Relaxed structures: C2/m MgV2O6(001) on P63/mmc MoSe2(0001)

3 cells of MgV2O6(001) on 5 of MoSe2(0001), with [010] along [11-20]; the film is strained by +3.4% and −4.6% in the plane and +1.7% along its normal. The learned potential PET-MAD placed the film on the substrate, for up to three pairs of terminations. DFT then relaxed up to 6 Å on each side of the interface, with the rest of the substrate held and the rest of the film rigid, and the same atoms of each slab alone.

The interface (9 Mg, 20 Mo, 54 O, 40 Se and 18 V atoms), relaxed in r2SCAN+rVV10:
141
Lattice="3.31 0 0 -1.655 14.3326 0 0 0 57.6" pbc="T T F"
Se 1.66 0.955 6.683
Se 0.005 3.822 6.683
Se 1.66 6.688 6.683
Se 0.005 9.555 6.683
Se 1.66 12.421 6.683
Mo 0.003 1.91 8.338
Mo 1.658 4.777 8.338
Mo 0.003 7.643 8.338
Mo 1.658 10.51 8.338
Mo 0.003 13.376 8.338
Se 1.657 0.954 9.987
Se 0.002 3.821 9.987
Se 1.657 6.687 9.987
Se 0.002 9.553 9.987
Se 1.657 12.42 9.987
Se 0 1.911 13.272
Se 1.655 4.777 13.272
Se 0 7.644 13.272
Se 1.655 10.511 13.272
Se 0 13.377 13.272
Mo 1.655 0.956 14.931
Mo 0 3.822 14.931
Mo 1.655 6.689 14.931
Mo 0 9.555 14.931
Mo 1.655 12.422 14.931
Se 0 1.911 16.59
Se 1.655 4.777 16.59
Se 0 7.644 16.59
Se 1.655 10.511 16.59
Se 0 13.377 16.59
Se 1.655 0.956 19.835
Se 0 3.822 19.835
Se 1.655 6.689 19.835
Se 0 9.555 19.835
Se 1.655 12.422 19.835
Mo 0 1.911 21.494
Mo 1.655 4.777 21.494
Mo 0 7.644 21.494
Mo 1.655 10.511 21.494
Mo 0 13.377 21.494
Se 1.655 0.956 23.153
Se 0 3.822 23.153
Se 1.655 6.689 23.153
Se 0 9.555 23.153
Se 1.655 12.422 23.153
Se 0.004 1.939 26.402
Se 1.641 4.81 26.379
Se -0.008 7.695 26.378
Se 1.667 10.55 26.406
Se 0.021 13.415 26.407
Mo -0.014 3.86 28.042
Mo 1.643 6.729 28.025
Mo 1.664 0.995 28.065
Mo 0.009 9.591 28.059
Mo 1.679 12.458 28.062
Se 0.005 1.961 29.721
Se 1.633 4.83 29.681
Se -0.012 7.665 29.692
Se 1.67 10.544 29.721
Se 0.03 13.413 29.712
O 0.576 8.976 32.619
O -1.134 13.743 32.645
O 2.281 4.115 32.674
V 0.617 4.405 33.39
V 2.23 9.228 33.352
V 0.531 14.001 33.373
O 2.197 1.215 33.878
O 0.61 5.963 33.858
O -1.084 10.768 33.873
O 2.235 8.245 34.713
O 0.544 13.035 34.743
O 0.601 3.473 34.781
Mg 2.245 2.378 35.546
Mg 0.58 7.159 35.511
Mg -1.1 11.946 35.53
O 0.577 1.246 36.287
O 2.235 6.031 36.278
O 0.568 10.815 36.282
O 2.233 3.535 37.217
O 0.576 8.316 37.192
O -1.084 13.085 37.214
V 0.575 0.332 37.69
V 2.231 5.118 37.684
V 0.574 9.893 37.681
O 2.23 0.537 38.391
O 0.575 5.315 38.391
O -1.08 10.092 38.391
O 0.574 2.164 38.966
O 2.229 6.942 38.966
O 0.574 11.719 38.966
V 2.229 2.371 39.646
V 0.574 7.149 39.646
V -1.081 11.926 39.646
O 2.229 3.951 40.1
O 0.574 8.728 40.1
O -1.081 13.506 40.1
O 2.23 1.511 41.087
O 0.575 6.288 41.087
O -1.08 11.066 41.087
Mg 0.576 0.338 41.772
Mg 2.231 5.115 41.772
Mg 0.576 9.893 41.772
O 0.575 3.942 42.452
O 2.23 8.719 42.452
O 0.575 13.497 42.452
O 0.574 1.499 43.444
O 2.229 6.277 43.444
O 0.574 11.054 43.444
V 0.575 3.081 43.892
V 2.23 7.858 43.892
V 0.575 12.636 43.892
O 2.23 3.286 44.571
O 0.575 8.063 44.571
O -1.08 12.841 44.571
O 2.229 0.135 45.147
O 0.574 4.912 45.147
O -1.081 9.69 45.147
V 0.574 0.329 45.853
V 2.229 5.107 45.853
V 0.574 9.884 45.853
O 0.576 1.906 46.339
O 2.231 6.683 46.339
O 0.576 11.461 46.339
O 2.229 4.189 47.25
O 0.575 8.967 47.25
O -1.081 13.745 47.25
Mg 0.574 3.066 48.021
Mg 2.229 7.843 48.021
Mg 0.574 12.621 48.021
O 2.229 2.013 48.832
O 0.574 6.79 48.832
O -1.081 11.568 48.832
O 0.575 4.263 49.657
O 2.229 9.041 49.657
O 0.575 13.818 49.657
V 2.229 1.021 50.186
V 0.574 5.798 50.186
V -1.081 10.576 50.186
O 0.573 1.259 50.923
O 2.228 6.037 50.923
O 0.573 10.814 50.923

The strained slab of C2/m MgV2O6(001) alone (9 Mg, 54 O and 18 V atoms), relaxed in r2SCAN+rVV10:
81
Lattice="3.31 0 0 -1.655 14.3326 0 0 0 32" pbc="T T F"
O 2.23 4.182 6.85
O 0.575 8.959 6.851
O -1.08 13.736 6.851
V 0.575 4.433 7.585
V 2.23 9.211 7.585
V 0.575 13.988 7.585
O 2.231 1.196 8.103
O 0.575 5.974 8.104
O -1.08 10.751 8.104
O 0.575 3.461 8.953
O 2.23 8.239 8.953
O 0.576 13.017 8.954
Mg 2.23 2.386 9.75
Mg 0.574 7.164 9.751
Mg -1.08 11.941 9.751
O 0.575 1.258 10.513
O 2.23 6.036 10.514
O 0.575 10.813 10.514
O 2.229 3.538 11.43
O 0.575 8.315 11.431
O -1.081 13.093 11.431
V 0.575 0.339 11.912
V 2.23 5.117 11.912
V 0.575 9.894 11.912
O 2.23 0.538 12.62
O 0.575 5.316 12.62
O -1.08 10.093 12.62
O 0.574 2.165 13.196
O 2.229 6.942 13.196
O 0.574 11.72 13.196
V 2.228 2.372 13.876
V 0.573 7.149 13.876
V -1.082 11.927 13.876
O 2.229 3.952 14.33
O 0.574 8.729 14.33
O -1.081 13.507 14.33
O 2.229 1.512 15.316
O 0.574 6.289 15.316
O -1.081 11.067 15.316
Mg 0.576 0.339 16.002
Mg 2.231 5.116 16.002
Mg 0.576 9.894 16.002
O 0.574 3.942 16.681
O 2.229 8.72 16.681
O 0.574 13.498 16.681
O 0.574 1.5 17.673
O 2.229 6.278 17.673
O 0.574 11.055 17.673
V 0.575 3.082 18.121
V 2.23 7.859 18.121
V 0.575 12.637 18.121
O 2.23 3.287 18.801
O 0.575 8.064 18.801
O -1.08 12.842 18.801
O 2.229 0.136 19.377
O 0.574 4.913 19.377
O -1.081 9.691 19.377
V 0.573 0.33 20.083
V 2.228 5.108 20.083
V 0.573 9.885 20.083
O 0.576 1.907 20.569
O 2.231 6.684 20.569
O 0.576 11.462 20.569
O 2.229 4.19 21.479
O 0.574 8.968 21.479
O -1.081 13.745 21.479
Mg 0.573 3.067 22.25
Mg 2.228 7.844 22.25
Mg 0.573 12.621 22.25
O 2.229 2.014 23.062
O 0.574 6.791 23.062
O -1.081 11.569 23.062
O 0.574 4.264 23.887
O 2.229 9.042 23.887
O 0.574 13.819 23.887
V 2.229 1.022 24.415
V 0.574 5.799 24.415
V -1.081 10.577 24.415
O 0.573 1.26 25.152
O 2.228 6.038 25.152
O 0.573 10.815 25.152
